Relaxed crystal structures

AgCN (R3m), relaxed in r2SCAN+D4:
{"group": "R3m", "cell": {"a": 5.831, "c": 5.243}, "sites": [["Ag", "3a", 0, 0, 0], ["C", "3a", 0, 0, 0.3851], ["N", "3a", 0, 0, 0.6064]]}

HfNCl (Pmmn), relaxed in r2SCAN+D4:
{"group": "Pmmn", "origin": 2, "cell": {"a": 4.116, "b": 3.484, "c": 8.178}, "sites": [["Hf", "2b", 0.25, 0.75, 0.1068], ["N", "2a", 0.25, 0.25, 0.9585], ["Cl", "2a", 0.25, 0.25, 0.3406]]}

GeNF (Pca21), relaxed in r2SCAN+D4:
{"group": "Pca2_1", "cell": {"a": 5.954, "b": 4.827, "c": 5.243}, "sites": [["Ge", "4a", 0.3901, 0.1152, 0.28], ["N", "4a", 0.3658, 0.0157, 0.6121], ["F", "4a", 0.3967, 0.4733, 0.2651]]}

GeNH (P-43m), relaxed in r2SCAN+D4:
{"group": "P-43m", "cell": {"a": 5.555}, "sites": [["Ge", "4e", 0.1938, 0.1938, 0.1938], ["N", "4e", 0.8326, 0.8326, 0.8326], ["H", "4e", 0.727, 0.727, 0.727]]}

ZnNH (P213), relaxed in r2SCAN+D4:
{"group": "P2_13", "cell": {"a": 5.146}, "sites": [["Zn", "4a", 0.6, 0.6, 0.6], ["N", "4a", 0.2041, 0.2041, 0.2041], ["H", "4a", 0.3185, 0.3185, 0.3185]]}

CuCN (R3m), relaxed in r2SCAN+D4:
{"group": "R3m", "cell": {"a": 5.736, "c": 4.786}, "sites": [["Cu", "3a", 0, 0, 0], ["C", "3a", 0, 0, 0.3777], ["N", "3a", 0, 0, 0.621]]}
